Relaxed point defects in YTe2Cu2Se2Sc (R3m)

Each is one defect in a periodic cell, named by the atoms that it adds and removes. Nearby atoms may have rearranged, and its site needn't be the most stable one. Unless it was free, the lattice is the bulk crystal's, which may come from another functional.

One interstitial H atom (Cu14HSc7Se14Te14Y7, charge +1), loosely relaxed in r2SCAN:
57
Lattice="-10.5007 -3.6375 0 -8.4005 7.2751 0 -2.1001 -1.2125 -13.0667" pbc="T T T"
Y -12.572 -4.825 -13.061
Y -14.707 -1.192 -13.063
Y -10.501 -1.21 -13.031
Te -10.488 -3.644 -11.061
Te -16.814 -0.001 -11.071
Te -12.611 -0.015 -11.07
Te -8.409 0.004 -11.07
Te -4.206 0.05 -11.052
Te -14.752 3.596 -11.058
Te -10.463 3.599 -11.057
Cu -12.605 4.848 -11.008
Cu -12.565 -2.435 -10.231
Cu -8.401 -2.398 -10.238
Cu -14.697 1.175 -10.233
Cu -10.519 1.177 -10.231
Cu -6.329 1.221 -10.238
Cu -8.396 4.861 -10.238
H -12.522 4.761 -9.161
Se -12.593 -2.412 -7.82
Se -8.42 -2.426 -7.826
Se -14.703 1.19 -7.827
Se -10.489 1.199 -7.822
Se -6.322 1.232 -7.829
Se -8.379 4.862 -7.828
Se -12.592 4.849 -7.636
Sc -14.721 -1.239 -6.607
Sc -10.504 -1.219 -6.6
Sc -6.446 -1.135 -6.574
Sc -12.602 2.262 -6.567
Sc -16.778 2.416 -6.605
Sc -8.415 2.451 -6.601
Sc -10.366 6.13 -6.555
Te -4.193 -0.016 -4.754
Te -14.683 3.653 -4.753
Te -10.474 -3.629 -4.701
Te -12.598 -0.014 -4.702
Te -8.409 0.021 -4.704
Te -6.292 3.64 -4.736
Te -10.499 3.653 -4.741
Cu -10.493 -1.211 -3.799
Cu -6.3 -1.204 -3.804
Cu -16.766 2.42 -3.823
Cu -12.596 2.427 -3.812
Cu -4.21 2.399 -3.824
Cu -8.402 2.457 -3.811
Cu -10.49 6.07 -3.782
Se -10.503 -1.198 -1.4
Se -6.317 -1.212 -1.409
Se -16.814 2.419 -1.42
Se -12.615 2.436 -1.417
Se -8.392 2.417 -1.411
Se -4.194 2.424 -1.423
Se -10.504 6.073 -1.385
Y -4.233 0.014 -0.001
Y -14.72 3.634 -0.004
Y -10.495 3.609 -0.016
Y -6.283 3.632 -0.002

One interstitial H atom (Cu14HSc7Se14Te14Y7, charge -1), loosely relaxed in r2SCAN:
57
Lattice="-10.5007 -3.6375 0 -8.4005 7.2751 0 -2.1001 -1.2125 -13.0667" pbc="T T T"
Y -14.734 -1.315 -12.972
Y -10.575 -1.123 -12.981
Y -20.889 2.458 -12.977
Te -10.444 -3.629 -11.06
Te -4.233 -0.068 -11.06
Te -16.855 0.044 -11.128
Te -12.644 0.044 -11.056
Te -8.336 0.014 -11.137
Te -10.52 3.568 -11.133
Te -14.706 3.614 -10.811
Cu -12.609 -2.43 -10.335
Cu -10.454 1.133 -10.259
Cu -8.488 4.85 -10.26
Cu -8.401 -2.357 -10.235
Cu -14.757 1.143 -10.196
Cu -6.258 1.289 -10.248
Cu -12.542 4.814 -10.24
Se -12.603 -2.425 -7.874
Se -8.414 -2.406 -7.804
Se -14.712 1.185 -7.781
Se -10.499 1.212 -7.843
Se -6.303 1.22 -7.832
Se -8.401 4.847 -7.839
Se -12.578 4.853 -7.809
Sc -14.698 -1.244 -6.61
Sc -10.522 -1.213 -6.629
Sc -6.303 -1.213 -6.635
Sc -16.816 2.42 -6.612
Sc -12.598 2.415 -6.631
Sc -8.408 2.418 -6.612
Sc -10.49 6.072 -6.639
Te -10.483 -3.624 -4.766
Te -12.59 -0.021 -4.762
Te -8.414 0.022 -4.764
Te -14.693 3.643 -4.752
Te -10.5 3.642 -4.753
Te -4.196 0.003 -4.747
Te -6.304 3.638 -4.732
Cu -6.317 -1.205 -3.86
Cu -12.599 2.409 -3.854
Cu -10.482 6.071 -3.857
Cu -10.492 -1.209 -3.799
Cu -16.791 2.428 -3.805
Cu -8.41 2.432 -3.793
Cu -4.199 2.423 -3.794
Se -6.517 -1.084 -1.48
Se -12.62 2.188 -1.471
Se -10.285 6.188 -1.475
Se -10.504 -1.21 -1.386
Se -4.205 2.303 -1.395
Se -16.696 2.492 -1.405
Se -8.514 2.496 -1.395
H -12.602 4.851 -0.632
Y -4.207 -0.286 -0.098
Y -6.3 3.648 -0.072
Y -14.476 3.787 -0.086
Y -10.75 3.792 -0.094

One interstitial H atom (Cu14HSc7Se14Te14Y7, atomic moments summing to 0.6 μB), loosely relaxed in r2SCAN:
57
Lattice="-10.5007 -3.6375 0 -8.4005 7.2751 0 -2.1001 -1.2125 -13.0667" pbc="T T T"
Y -14.701 -1.196 -13.065
Y -6.316 -1.213 -13.058
Y -16.821 2.42 -13.065
Y -12.593 2.416 -13.064
Y -12.588 -4.837 -13.05
Y -10.499 -1.211 -13.014
Te -10.491 -3.649 -11.058
Te -16.812 -0.006 -11.079
Te -12.614 -0.011 -11.066
Te -8.4 0 -11.07
Te -4.204 0.049 -11.066
Te -14.753 3.594 -11.068
Te -10.452 3.592 -11.072
Cu -12.601 4.842 -10.963
Cu -12.57 -2.437 -10.222
Cu -8.399 -2.403 -10.223
Cu -14.701 1.18 -10.217
Cu -10.514 1.174 -10.224
Cu -6.321 1.218 -10.219
Cu -8.392 4.857 -10.22
H -12.577 4.806 -9.293
Se -12.596 -2.411 -7.815
Se -8.405 -2.425 -7.814
Se -14.702 1.204 -7.814
Se -10.497 1.203 -7.82
Se -6.308 1.223 -7.816
Se -8.388 4.851 -7.814
Se -12.593 4.855 -7.688
Sc -14.709 -1.232 -6.603
Sc -10.495 -1.217 -6.602
Sc -6.337 -1.188 -6.571
Sc -16.79 2.422 -6.601
Sc -12.606 2.374 -6.572
Sc -8.419 2.43 -6.599
Sc -10.462 6.087 -6.573
Te -10.483 -3.628 -4.72
Te -12.591 -0.008 -4.722
Te -8.408 0.016 -4.72
Te -4.197 0.004 -4.721
Te -14.69 3.645 -4.733
Te -10.491 3.647 -4.731
Te -6.296 3.641 -4.733
Cu -10.492 -1.211 -3.8
Cu -6.306 -1.204 -3.803
Cu -16.781 2.424 -3.825
Cu -12.592 2.422 -3.809
Cu -8.399 2.447 -3.813
Cu -4.207 2.419 -3.823
Cu -10.489 6.069 -3.804
Se -10.492 -1.203 -1.394
Se -6.32 -1.211 -1.403
Se -16.817 2.417 -1.418
Se -12.61 2.438 -1.412
Se -8.398 2.41 -1.407
Se -4.191 2.417 -1.417
Se -10.502 6.07 -1.41
Y -6.287 3.627 -0.007
